Relaxed structures from a DFT study of an adatom of Mo on free-standing monolayer 2H-MoS2

They can include metastable forms and reference structures, such as a clean host or a free molecule. Learned potentials proposed many of the starting structures, and made any amorphous part.

A slab (Mo37S72, charge -1, net moment 1 μB), relaxed in HSE06:
109
Lattice="18.902 0 0 -9.451 16.3696 0 0 0 19" pbc="T T F"
S 3.148 1.818 7.334
S 6.301 1.825 7.321
S 9.453 1.825 7.321
S 12.605 1.817 7.336
S -1.576 4.529 7.339
S 1.572 4.543 7.329
S 14.179 4.542 7.331
S 4.728 4.553 7.329
S 7.877 4.558 7.331
S 11.025 4.553 7.331
S -3.151 7.267 7.325
S -0.001 7.267 7.324
S 3.153 7.276 7.33
S 6.309 7.29 7.35
S 12.598 7.277 7.332
S -4.734 10.001 7.328
S -1.576 9.995 7.315
S 1.581 10 7.325
S -6.309 12.731 7.34
S -3.15 12.726 7.311
S -0.001 12.726 7.31
S 3.157 12.731 7.339
S -4.729 15.463 7.324
S -1.575 15.463 7.312
S 1.58 15.463 7.325
S -0.005 1.797 7.356
S 15.757 1.795 7.357
S 9.444 7.29 7.351
S 4.742 10.014 7.359
S 7.876 10.021 7.393
S 11.009 10.016 7.362
S 6.333 12.751 7.445
S 9.416 12.754 7.449
S -7.873 15.463 7.356
S 4.725 15.462 7.358
S 7.877 15.404 7.454
Mo 3.163 0.004 8.891
Mo 6.306 0.002 8.864
Mo 9.447 0.002 8.864
Mo 12.59 0.003 8.892
Mo 1.578 2.733 8.883
Mo 4.729 2.732 8.873
Mo 7.876 2.732 8.87
Mo 11.024 2.732 8.875
Mo 14.175 2.732 8.885
Mo 17.327 2.72 8.901
Mo -3.149 5.454 8.878
Mo -0.001 5.454 8.877
Mo 3.148 5.456 8.876
Mo 6.3 5.459 8.883
Mo 9.452 5.459 8.884
Mo 12.604 5.456 8.878
Mo -4.721 8.181 8.875
Mo -1.576 8.18 8.868
Mo 1.57 8.181 8.873
Mo 4.716 8.18 8.89
Mo 7.876 8.186 8.917
Mo 11.035 8.181 8.893
Mo -6.292 10.911 8.892
Mo -3.147 10.908 8.863
Mo -0.004 10.908 8.862
Mo 3.141 10.909 8.89
Mo 6.298 10.892 8.941
Mo 9.451 10.894 8.943
Mo -4.71 13.638 8.868
Mo -1.575 13.638 8.856
Mo 1.559 13.637 8.867
Mo -7.836 13.672 8.909
Mo 4.686 13.668 8.909
Mo -9.405 16.361 8.917
Mo 6.258 16.359 8.92
Mo 7.871 13.623 9.024
S 0.018 1.83 10.444
S 3.161 1.829 10.428
S 6.305 1.818 10.415
S 9.447 1.817 10.415
S 12.592 1.828 10.429
S 15.736 1.83 10.445
S 4.723 4.547 10.423
S 7.876 4.544 10.425
S 11.028 4.546 10.425
S -1.575 4.55 10.431
S 1.575 4.552 10.427
S 14.177 4.552 10.429
S -3.146 7.275 10.421
S -0.004 7.274 10.42
S 3.136 7.269 10.428
S 6.29 7.266 10.442
S 9.461 7.266 10.444
S 12.615 7.269 10.43
S -4.709 9.999 10.423
S -1.575 10.001 10.412
S 1.558 9.998 10.422
S -6.255 12.734 10.434
S -3.137 12.727 10.41
S -0.013 12.726 10.41
S 3.104 12.731 10.433
S -4.704 15.458 10.419
S -1.575 15.456 10.407
S 1.554 15.457 10.42
S 4.693 9.979 10.451
S 7.875 9.988 10.492
S 11.056 9.981 10.454
S -7.838 15.472 10.471
S 4.689 15.469 10.472
S 6.102 12.66 10.655
S 9.652 12.666 10.665
S 7.881 15.598 10.685
Mo 7.876 13.587 11.69

A slab (Mo37S72, charge -2, net moment 2 μB), relaxed in r2SCAN+rVV10:
109
Lattice="19.0338 0 0 -9.5169 16.4837 0 0 0 19" pbc="T T F"
S -0.006 1.822 7.331
S 3.167 1.825 7.322
S 6.343 1.83 7.313
S 9.521 1.829 7.314
S 12.696 1.823 7.324
S 15.868 1.821 7.333
S -1.587 4.575 7.316
S 1.582 4.58 7.31
S 4.757 4.579 7.312
S 7.932 4.581 7.312
S 11.105 4.578 7.313
S 14.279 4.579 7.312
S -3.171 7.327 7.309
S -0.002 7.327 7.309
S 3.169 7.328 7.31
S 6.348 7.334 7.321
S 9.514 7.334 7.321
S 12.692 7.328 7.31
S -4.762 10.076 7.315
S -1.586 10.072 7.309
S 1.59 10.076 7.315
S 4.764 10.083 7.33
S 7.93 10.074 7.341
S 11.097 10.084 7.33
S -6.356 12.821 7.33
S -3.173 12.817 7.311
S 0.002 12.817 7.311
S 3.185 12.82 7.332
S -7.931 15.569 7.342
S -4.767 15.567 7.322
S -1.585 15.566 7.313
S 1.597 15.566 7.324
S 4.76 15.567 7.345
S 6.376 12.839 7.423
S 9.484 12.841 7.424
S 7.931 15.53 7.425
Mo 0.035 0.007 8.902
Mo 3.175 0.001 8.891
Mo 12.689 0 8.893
Mo 15.828 0.005 8.903
Mo 4.759 2.749 8.868
Mo 7.932 2.747 8.866
Mo 11.105 2.748 8.87
Mo -1.586 2.755 8.885
Mo 1.585 2.759 8.872
Mo 14.277 2.758 8.874
Mo -3.17 5.5 8.867
Mo -0.002 5.5 8.867
Mo 3.169 5.497 8.865
Mo 6.343 5.494 8.868
Mo 9.519 5.494 8.868
Mo 12.693 5.497 8.866
Mo -4.753 8.241 8.866
Mo -1.587 8.242 8.865
Mo 1.58 8.241 8.866
Mo 4.748 8.237 8.871
Mo 7.931 8.24 8.889
Mo 11.113 8.237 8.871
Mo -6.339 10.986 8.883
Mo -3.169 10.985 8.867
Mo -0.004 10.984 8.867
Mo 3.166 10.985 8.884
Mo 6.357 10.956 8.9
Mo 9.504 10.957 8.9
Mo -4.749 13.73 8.872
Mo -1.586 13.731 8.866
Mo 1.578 13.729 8.874
Mo -7.908 13.765 8.901
Mo 4.737 13.762 8.903
Mo -3.171 16.482 8.869
Mo 0 16.481 8.87
Mo 7.929 13.735 8.992
S 3.174 1.842 10.43
S 6.346 1.832 10.421
S 9.517 1.831 10.422
S 12.689 1.842 10.433
S 0.012 1.854 10.439
S 15.851 1.853 10.441
S -1.586 4.59 10.428
S 1.584 4.59 10.425
S 4.756 4.581 10.42
S 7.931 4.578 10.421
S 11.106 4.581 10.422
S 14.278 4.589 10.426
S -3.17 7.329 10.424
S -0.004 7.328 10.423
S 3.163 7.323 10.424
S 6.337 7.319 10.429
S 9.525 7.32 10.43
S 12.699 7.324 10.425
S -4.75 10.069 10.427
S -1.587 10.07 10.424
S 1.577 10.067 10.427
S 4.746 10.052 10.438
S 11.115 10.054 10.438
S -6.32 12.82 10.438
S -3.165 12.813 10.425
S -0.008 12.813 10.426
S 3.149 12.818 10.44
S -4.748 15.564 10.43
S -1.586 15.564 10.422
S 1.577 15.563 10.433
S 7.931 10.056 10.476
S -7.916 15.577 10.477
S 4.745 15.575 10.479
S 6.21 12.74 10.68
S 9.657 12.742 10.682
S 7.934 15.727 10.683
Mo 7.933 13.736 11.691

A slab (Mo37S72, charge -2, net moment 2 μB), relaxed in r2SCAN+rVV10:
109
Lattice="19.0338 0 0 -9.5169 16.4837 0 0 0 19" pbc="T T F"
S 6.34 1.816 7.442
S 9.522 1.816 7.441
S 4.749 4.573 7.433
S 7.931 4.571 7.422
S 11.113 4.573 7.432
S 3.158 7.329 7.441
S 6.339 7.329 7.422
S 9.523 7.329 7.422
S 12.705 7.329 7.44
S 4.748 10.085 7.442
S 7.931 10.084 7.434
S 11.114 10.085 7.441
S 3.158 1.818 7.485
S 12.705 1.818 7.484
S 1.568 4.571 7.484
S 14.294 4.571 7.484
S -3.16 7.307 7.472
S -0.011 7.307 7.472
S -4.751 10.078 7.455
S -1.585 10.069 7.463
S 1.58 10.078 7.456
S -6.356 12.84 7.474
S -3.176 12.823 7.464
S 0.005 12.823 7.464
S 3.185 12.84 7.475
S 6.343 12.841 7.488
S 9.52 12.84 7.487
S -4.781 15.567 7.474
S -1.586 15.559 7.456
S 1.61 15.567 7.474
S -0.016 1.82 7.59
S 15.879 1.82 7.59
S -1.586 4.513 7.556
S -7.987 15.599 7.558
S 4.816 15.6 7.558
S 7.931 15.586 7.591
Mo 4.771 2.749 9.003
Mo 7.931 2.743 8.985
Mo 11.091 2.749 9.003
Mo 3.181 5.504 9.002
Mo 6.346 5.495 8.976
Mo 9.516 5.495 8.975
Mo 12.681 5.504 9.002
Mo -4.752 8.246 9.01
Mo -1.586 8.244 9.025
Mo 1.581 8.246 9.011
Mo 4.755 8.243 8.985
Mo 7.931 8.24 8.976
Mo 11.107 8.243 8.984
Mo -6.337 10.992 9.011
Mo -3.17 10.99 9.016
Mo -0.002 10.99 9.016
Mo 3.166 10.992 9.012
Mo 6.341 10.976 9.004
Mo 9.522 10.976 9.004
Mo -4.756 13.735 9.027
Mo -1.586 13.734 9.016
Mo 1.585 13.735 9.027
Mo -3.171 16.476 9.011
Mo 0 16.476 9.011
Mo 3.185 0.007 9.056
Mo 12.678 0.007 9.056
Mo 1.623 2.767 9.059
Mo 14.24 2.767 9.059
Mo 0.011 5.502 9.054
Mo 15.85 5.502 9.054
Mo 4.759 13.723 9.058
Mo 7.932 13.696 9.064
Mo 11.104 13.722 9.057
Mo 15.944 0.046 9.155
Mo 18.953 0.046 9.156
Mo 17.448 2.661 9.154
S 4.778 4.59 10.547
S 7.931 4.582 10.53
S 11.085 4.59 10.547
S 6.348 7.323 10.531
S 9.514 7.323 10.53
S 7.931 10.05 10.548
S 3.231 1.844 10.594
S 6.359 1.835 10.552
S 9.503 1.835 10.552
S 12.631 1.845 10.594
S -1.586 4.58 10.617
S 1.627 4.623 10.593
S 14.235 4.624 10.592
S -3.176 7.345 10.588
S 0.004 7.344 10.588
S 3.183 7.336 10.552
S 12.68 7.336 10.551
S -4.757 10.073 10.568
S -1.586 10.079 10.575
S 1.585 10.074 10.569
S 4.755 10.058 10.553
S 11.108 10.058 10.552
S -6.33 12.807 10.59
S -3.166 12.817 10.575
S -0.005 12.817 10.575
S 3.159 12.808 10.59
S 6.326 12.761 10.596
S 9.537 12.76 10.596
S -7.932 15.569 10.618
S -4.74 15.562 10.589
S -1.586 15.566 10.569
S 1.569 15.562 10.589
S 4.761 15.57 10.618
S 0.239 1.972 10.945
S 15.621 1.974 10.947
S 7.932 15.269 10.968
Mo 17.446 0.905 11.578

A slab (Mo37S72, charge -2, net moment 4 μB), relaxed in r2SCAN+rVV10:
109
Lattice="19.0338 0 0 -9.5169 16.4837 0 0 0 19" pbc="T T F"
S 7.933 4.574 7.339
S 6.341 7.328 7.339
S 9.522 7.327 7.34
S 3.166 1.82 7.394
S 6.342 1.822 7.356
S 9.521 1.821 7.356
S 12.699 1.82 7.396
S 1.572 4.577 7.394
S 4.751 4.573 7.351
S 11.111 4.574 7.352
S 14.29 4.576 7.397
S -3.165 7.308 7.383
S -0.008 7.307 7.383
S 3.165 7.328 7.354
S 12.7 7.327 7.357
S -4.755 10.074 7.365
S -1.585 10.069 7.369
S 1.582 10.076 7.363
S 4.753 10.079 7.355
S 7.932 10.083 7.352
S 11.109 10.081 7.357
S -6.356 12.837 7.384
S -3.178 12.823 7.37
S 0.004 12.822 7.369
S 3.185 12.837 7.383
S 6.339 12.834 7.395
S 9.523 12.832 7.395
S -4.778 15.569 7.383
S -1.585 15.564 7.364
S 1.605 15.571 7.383
S -0.015 1.82 7.518
S 15.88 1.82 7.523
S -1.586 4.522 7.459
S -7.983 15.598 7.462
S 4.807 15.595 7.459
S 7.932 15.586 7.519
Mo 4.772 2.748 8.916
Mo 7.932 2.746 8.9
Mo 11.091 2.75 8.918
Mo 3.179 5.505 8.916
Mo 6.347 5.495 8.892
Mo 9.516 5.495 8.893
Mo 12.681 5.503 8.918
Mo -4.755 8.245 8.92
Mo -1.586 8.244 8.932
Mo 1.586 8.245 8.918
Mo 4.758 8.242 8.899
Mo 7.932 8.239 8.893
Mo 11.105 8.242 8.9
Mo -6.341 10.99 8.92
Mo -3.171 10.989 8.92
Mo -0.001 10.99 8.919
Mo 3.169 10.988 8.918
Mo 6.34 10.978 8.917
Mo 9.522 10.977 8.918
Mo -4.757 13.736 8.933
Mo -1.586 13.735 8.92
Mo 1.584 13.736 8.932
Mo -3.171 16.48 8.919
Mo -0.001 16.479 8.919
Mo 3.184 0.002 8.964
Mo 12.679 0 8.966
Mo 1.631 2.771 8.964
Mo 14.232 2.773 8.966
Mo -3.178 5.504 8.966
Mo 0.006 5.502 8.964
Mo 4.754 13.728 8.964
Mo 7.933 13.686 8.965
Mo 11.107 13.725 8.965
Mo 19.019 0.008 9.072
Mo -1.58 2.739 9.07
Mo 6.354 16.482 9.071
S 7.932 4.583 10.446
S 6.348 7.324 10.445
S 9.514 7.323 10.446
S 3.228 1.844 10.503
S 6.359 1.835 10.464
S 9.503 1.833 10.464
S 12.636 1.843 10.504
S 1.623 4.62 10.502
S 4.776 4.588 10.459
S 11.084 4.589 10.462
S 14.239 4.619 10.505
S -3.177 7.35 10.494
S 0.006 7.348 10.492
S 3.184 7.337 10.463
S 12.681 7.337 10.465
S -4.757 10.073 10.474
S -1.585 10.08 10.477
S 1.585 10.074 10.472
S 4.754 10.058 10.463
S 7.931 10.053 10.46
S 11.107 10.059 10.465
S -6.326 12.806 10.495
S -3.167 12.818 10.477
S -0.005 12.816 10.477
S 3.156 12.804 10.492
S 6.327 12.768 10.503
S 9.535 12.766 10.505
S -7.899 15.549 10.549
S -4.737 15.56 10.494
S -1.585 15.567 10.473
S 1.563 15.56 10.494
S -1.584 4.62 10.55
S 4.723 15.545 10.551
S 0.173 1.935 10.722
S 15.688 1.931 10.727
S 7.927 15.365 10.723
Mo 17.448 0.914 11.661

A slab (Mo37S72, charge -2, net moment 6 μB), relaxed in r2SCAN+rVV10:
109
Lattice="19.0338 0 0 -9.5169 16.4837 0 0 0 19" pbc="T T F"
S -0.007 1.82 7.217
S 3.173 1.83 7.202
S 6.349 1.834 7.2
S 9.523 1.833 7.211
S 12.696 1.825 7.228
S 15.864 1.814 7.24
S -1.591 4.567 7.216
S 1.583 4.579 7.201
S 4.761 4.582 7.202
S 7.935 4.582 7.21
S 11.107 4.581 7.217
S 14.275 4.574 7.222
S -3.177 7.323 7.213
S -0.006 7.324 7.206
S 3.171 7.325 7.207
S 6.352 7.334 7.22
S 9.515 7.335 7.227
S 12.685 7.328 7.222
S -4.771 10.075 7.217
S -1.591 10.069 7.206
S 1.588 10.074 7.21
S 4.763 10.077 7.228
S 7.935 10.081 7.247
S 11.089 10.084 7.24
S -6.358 12.82 7.218
S -3.174 12.817 7.202
S -0.001 12.82 7.207
S 3.178 12.823 7.228
S -7.918 15.575 7.193
S -4.76 15.568 7.202
S -1.582 15.568 7.203
S 1.597 15.57 7.22
S 4.767 15.567 7.248
S 6.357 12.828 7.295
S 9.487 12.832 7.292
S 7.926 15.536 7.292
Mo 3.174 0.001 8.761
Mo 6.348 0.001 8.753
Mo 9.515 0 8.763
Mo 12.69 -0.001 8.787
Mo 15.849 0 8.817
Mo -1.586 2.744 8.78
Mo 4.761 2.749 8.752
Mo 7.932 2.747 8.759
Mo 11.103 2.75 8.771
Mo 14.277 2.749 8.782
Mo 1.588 2.75 8.754
Mo -3.17 5.494 8.77
Mo -0.002 5.493 8.76
Mo 3.171 5.491 8.755
Mo 6.344 5.493 8.762
Mo 9.519 5.493 8.77
Mo 12.689 5.494 8.773
Mo -4.758 8.244 8.77
Mo -1.589 8.24 8.761
Mo 1.581 8.24 8.759
Mo 4.752 8.234 8.769
Mo 7.931 8.243 8.787
Mo 11.105 8.242 8.782
Mo -3.175 10.988 8.76
Mo -0.004 10.985 8.759
Mo 3.164 10.984 8.776
Mo 6.342 10.962 8.804
Mo 9.51 10.977 8.816
Mo 12.686 10.99 8.781
Mo -4.755 13.736 8.755
Mo -1.59 13.736 8.756
Mo 1.577 13.734 8.77
Mo 4.735 13.747 8.805
Mo -7.925 13.789 8.763
Mo -9.468 16.463 8.762
Mo 7.923 13.732 8.858
S 0.018 1.827 10.314
S 3.177 1.836 10.308
S 6.344 1.831 10.307
S 9.511 1.831 10.316
S 12.683 1.836 10.333
S 15.862 1.852 10.348
S -1.58 4.581 10.322
S 1.587 4.577 10.311
S 4.755 4.575 10.309
S 7.928 4.574 10.316
S 11.104 4.579 10.325
S 14.277 4.586 10.328
S -3.168 7.328 10.322
S -0.003 7.324 10.313
S 3.162 7.315 10.314
S 6.338 7.315 10.325
S 9.518 7.318 10.332
S 12.696 7.323 10.328
S 4.731 10.047 10.337
S -4.754 10.077 10.323
S -1.589 10.071 10.313
S 1.574 10.066 10.317
S 11.12 10.063 10.348
S -6.34 12.838 10.315
S -3.173 12.822 10.311
S -0.014 12.817 10.314
S 3.137 12.809 10.337
S -4.752 15.57 10.308
S -1.591 15.566 10.31
S 1.574 15.567 10.326
S 7.926 10.055 10.365
S 6.243 12.761 10.445
S -7.907 15.582 10.353
S 4.741 15.573 10.365
S 9.582 12.797 10.496
S 7.945 15.638 10.496
Mo 7.912 13.727 11.807

A slab (Mo37S72), relaxed in r2SCAN+rVV10:
109
Lattice="19.0338 0 0 -9.5169 16.4837 0 0 0 19" pbc="T T F"
S 15.841 1.825 6.933
S 0.017 1.912 6.851
S -1.588 4.606 6.922
S 1.605 4.597 6.941
S 14.263 4.576 6.946
S -3.166 7.329 6.937
S 0.016 7.341 6.945
S 12.681 7.317 6.946
S -4.736 10.058 6.922
S -1.565 10.079 6.945
S 11.087 10.059 6.933
S -6.266 12.795 6.851
S -3.147 12.827 6.941
S 9.476 12.784 6.897
S -7.958 15.552 6.881
S 7.879 15.55 6.897
S 3.165 1.781 6.966
S 6.326 1.821 6.984
S 9.497 1.826 6.985
S 12.67 1.826 6.969
S 4.756 4.557 6.979
S 7.916 4.564 6.985
S 11.085 4.568 6.969
S 3.188 7.332 6.969
S 6.345 7.315 6.983
S 9.503 7.311 6.969
S 1.605 10.084 6.967
S 4.771 10.075 6.979
S 7.94 10.062 6.975
S 0.013 12.831 6.969
S 3.18 12.83 6.979
S 6.339 12.817 6.969
S -4.805 15.586 6.966
S -1.606 15.576 6.979
S 1.577 15.573 6.983
S 4.753 15.582 6.975
Mo 18.985 0.049 8.361
Mo 11.121 13.67 8.361
Mo 12.685 0.005 8.535
Mo 15.88 0.015 8.506
Mo 1.587 2.75 8.479
Mo 4.733 2.718 8.532
Mo 7.912 2.736 8.543
Mo 11.092 2.744 8.532
Mo 14.27 2.748 8.506
Mo -1.588 2.761 8.454
Mo -3.173 5.499 8.491
Mo 0.003 5.502 8.49
Mo 3.173 5.495 8.52
Mo 6.335 5.481 8.539
Mo 9.508 5.486 8.532
Mo 12.683 5.491 8.508
Mo -4.755 8.239 8.491
Mo -1.58 8.245 8.497
Mo 1.595 8.247 8.516
Mo 4.765 8.243 8.534
Mo 7.933 8.236 8.535
Mo 11.102 8.236 8.506
Mo -6.333 10.98 8.454
Mo -3.164 10.988 8.49
Mo 0.009 10.993 8.516
Mo 3.185 10.996 8.532
Mo 6.36 10.993 8.531
Mo 9.539 10.997 8.506
Mo -4.756 13.735 8.479
Mo -1.585 13.736 8.52
Mo 1.591 13.741 8.535
Mo 4.77 13.747 8.531
Mo 7.944 13.744 8.494
Mo -6.452 16.421 8.52
Mo -3.21 16.476 8.532
Mo -0.016 16.482 8.54
S 0.003 1.822 9.989
S 15.881 1.854 10.043
S -1.583 4.573 10.035
S -3.17 7.327 10.049
S -4.761 10.079 10.035
S 11.132 10.078 10.043
S -6.351 12.827 9.989
S 3.107 1.771 10.064
S 6.313 1.813 10.096
S 9.506 1.827 10.095
S 12.693 1.84 10.081
S 1.577 4.571 10.05
S 4.736 4.557 10.086
S 7.922 4.571 10.095
S 11.105 4.58 10.081
S 14.281 4.584 10.056
S -0.001 7.324 10.057
S 3.17 7.325 10.08
S 6.344 7.319 10.092
S 9.527 7.324 10.081
S 12.697 7.328 10.056
S -1.588 10.073 10.057
S 1.59 10.075 10.077
S 4.771 10.078 10.088
S 7.958 10.082 10.077
S -3.183 12.816 10.051
S -0.002 12.819 10.08
S 3.183 12.829 10.088
S 6.368 12.834 10.071
S 9.553 12.905 10.099
S -4.843 15.541 10.064
S -1.616 15.559 10.086
S 1.58 15.571 10.092
S 4.78 15.587 10.077
S 8.022 15.557 10.1
Mo -8.585 15.19 10.373
S -7.58 15.771 12.149

A slab (Mo37S72), relaxed in HSE06:
109
Lattice="18.902 0 0 -9.451 16.3696 0 0 0 19" pbc="T T F"
S 15.73 1.812 6.934
S 0.017 1.897 6.854
S 14.164 4.544 6.944
S -1.577 4.574 6.92
S 1.595 4.565 6.941
S -3.144 7.279 6.933
S 0.017 7.29 6.943
S 12.593 7.265 6.944
S -4.702 9.988 6.92
S -1.553 10.01 6.943
S 11.009 9.988 6.934
S -6.224 12.707 6.854
S -3.125 12.74 6.941
S 9.413 12.694 6.899
S -7.903 15.444 6.89
S 7.824 15.445 6.899
S 3.143 1.764 6.973
S 6.282 1.808 6.986
S 9.431 1.813 6.985
S 12.581 1.813 6.969
S 4.723 4.524 6.98
S 7.861 4.532 6.985
S 11.007 4.536 6.969
S 3.167 7.281 6.968
S 6.301 7.264 6.983
S 9.436 7.26 6.969
S 1.595 10.015 6.966
S 4.739 10.006 6.979
S 7.886 9.993 6.976
S 0.013 12.743 6.968
S 3.159 12.742 6.979
S 6.298 12.73 6.971
S -4.777 15.481 6.973
S -1.596 15.469 6.98
S 1.565 15.466 6.983
S 4.722 15.474 6.976
Mo 18.852 0.05 8.36
Mo -1.579 2.744 8.446
Mo -6.288 10.901 8.446
Mo 11.045 13.573 8.361
Mo 12.598 0.005 8.527
Mo 15.769 0.016 8.5
Mo 1.575 2.732 8.473
Mo 4.701 2.699 8.527
Mo 7.858 2.717 8.537
Mo 11.015 2.725 8.524
Mo 14.171 2.73 8.497
Mo 6.292 5.443 8.532
Mo 9.443 5.448 8.524
Mo -3.151 5.462 8.48
Mo 0.003 5.465 8.48
Mo 3.151 5.457 8.512
Mo 12.596 5.453 8.498
Mo -4.721 8.181 8.48
Mo -1.568 8.188 8.486
Mo 1.584 8.191 8.507
Mo 4.732 8.186 8.526
Mo 7.879 8.178 8.527
Mo 11.025 8.178 8.497
Mo -3.141 10.911 8.48
Mo 0.01 10.917 8.507
Mo 3.163 10.92 8.523
Mo 6.317 10.917 8.524
Mo 9.474 10.919 8.5
Mo -4.722 13.639 8.473
Mo -1.574 13.641 8.512
Mo 1.58 13.646 8.526
Mo 4.738 13.652 8.524
Mo 7.893 13.651 8.488
Mo -6.409 16.307 8.523
Mo -3.188 16.363 8.527
Mo -0.016 16.368 8.532
S 0 1.816 9.976
S 15.77 1.845 10.027
S -1.573 4.544 10.017
S 1.565 4.542 10.034
S 14.183 4.553 10.037
S -3.147 7.277 10.029
S -0.002 7.274 10.038
S 12.61 7.277 10.037
S -4.727 10.007 10.017
S -1.577 10.002 10.038
S 11.059 10.006 10.027
S -6.303 12.732 9.976
S -3.16 12.725 10.034
S 3.084 1.763 10.053
S 6.271 1.801 10.083
S 9.441 1.815 10.08
S 12.605 1.828 10.065
S 4.703 4.526 10.071
S 7.868 4.54 10.08
S 11.029 4.548 10.064
S 3.148 7.275 10.063
S 6.3 7.269 10.076
S 9.462 7.273 10.065
S 1.579 10.005 10.06
S 4.738 10.009 10.072
S 7.903 10.01 10.062
S -0.001 12.729 10.063
S 3.162 12.74 10.072
S 6.325 12.746 10.056
S 9.489 12.812 10.083
S -4.807 15.429 10.053
S -1.604 15.45 10.071
S 1.57 15.463 10.076
S 4.745 15.48 10.061
S 7.964 15.453 10.083
Mo -8.519 15.089 10.371
S -7.536 15.656 12.146

A slab (Mo37S72, charge +1, net moment 5 μB), relaxed in HSE06:
109
Lattice="18.902 0 0 -9.451 16.3696 0 0 0 19" pbc="T T F"
S 0.003 1.81 7.109
S 3.151 1.815 7.097
S 6.301 1.819 7.087
S 9.451 1.819 7.087
S 12.601 1.815 7.097
S 15.75 1.81 7.109
S -1.575 4.54 7.092
S 1.577 4.544 7.089
S 4.728 4.546 7.088
S 7.876 4.547 7.087
S 11.025 4.546 7.087
S 14.176 4.544 7.089
S -3.151 7.274 7.085
S 0.002 7.274 7.085
S 3.154 7.276 7.089
S 6.304 7.277 7.097
S 9.448 7.277 7.097
S 12.599 7.276 7.089
S -4.731 10.007 7.092
S -1.575 10.005 7.085
S 1.582 10.007 7.092
S 4.735 10.006 7.109
S 7.876 10.005 7.121
S 11.018 10.006 7.109
S -6.307 12.738 7.109
S -3.152 12.734 7.089
S 0.002 12.734 7.089
S 3.158 12.738 7.11
S -7.877 15.459 7.121
S -4.728 15.462 7.097
S -1.575 15.462 7.088
S 1.578 15.462 7.097
S 4.727 15.459 7.121
S 6.314 12.739 7.163
S 9.439 12.739 7.163
S 7.876 15.445 7.163
Mo 6.304 0.002 8.639
Mo 9.449 0.002 8.639
Mo 1.58 2.733 8.646
Mo 4.729 2.729 8.639
Mo 7.876 2.728 8.635
Mo 11.024 2.729 8.638
Mo 14.172 2.733 8.646
Mo -3.151 5.457 8.635
Mo 0.001 5.457 8.635
Mo 3.152 5.456 8.636
Mo 6.302 5.453 8.639
Mo 9.451 5.453 8.638
Mo 12.6 5.456 8.635
Mo -4.725 8.184 8.635
Mo -1.575 8.185 8.631
Mo 1.576 8.184 8.636
Mo 4.724 8.178 8.646
Mo 11.028 8.178 8.646
Mo -3.149 10.914 8.635
Mo 0 10.914 8.636
Mo -4.719 13.643 8.646
Mo -1.575 13.643 8.636
Mo 1.569 13.643 8.646
Mo 0.015 0.011 8.679
Mo 3.158 0.004 8.656
Mo 12.595 0.004 8.656
Mo 15.737 0.011 8.679
Mo -1.575 2.729 8.651
Mo 7.876 8.177 8.656
Mo -6.299 10.912 8.652
Mo 3.15 10.913 8.652
Mo 6.299 10.895 8.679
Mo 9.454 10.895 8.679
Mo -7.859 13.648 8.679
Mo 4.71 13.649 8.679
Mo 7.876 13.641 8.724
S 0.011 1.846 10.206
S 3.16 1.83 10.195
S 6.305 1.821 10.186
S 9.448 1.821 10.186
S 12.592 1.83 10.195
S 15.741 1.846 10.206
S 4.726 4.547 10.186
S 7.876 4.543 10.186
S 11.026 4.547 10.185
S -1.575 4.557 10.188
S 1.578 4.556 10.187
S 14.175 4.556 10.187
S -3.148 7.276 10.181
S -0.001 7.276 10.181
S 3.145 7.269 10.187
S 6.296 7.261 10.195
S 9.456 7.261 10.195
S 12.608 7.269 10.187
S -4.717 9.999 10.188
S -1.575 10.001 10.181
S 1.567 9.999 10.188
S 4.708 9.98 10.206
S 7.876 9.977 10.219
S 11.045 9.98 10.206
S -6.271 12.727 10.206
S -3.141 12.729 10.187
S -0.008 12.73 10.187
S 3.122 12.727 10.206
S -7.853 15.473 10.219
S -4.71 15.463 10.195
S -1.575 15.461 10.186
S 1.561 15.463 10.195
S 4.703 15.473 10.219
S 6.236 12.694 10.255
S 9.516 12.694 10.255
S 7.876 15.535 10.254
Mo 7.876 13.642 11.915
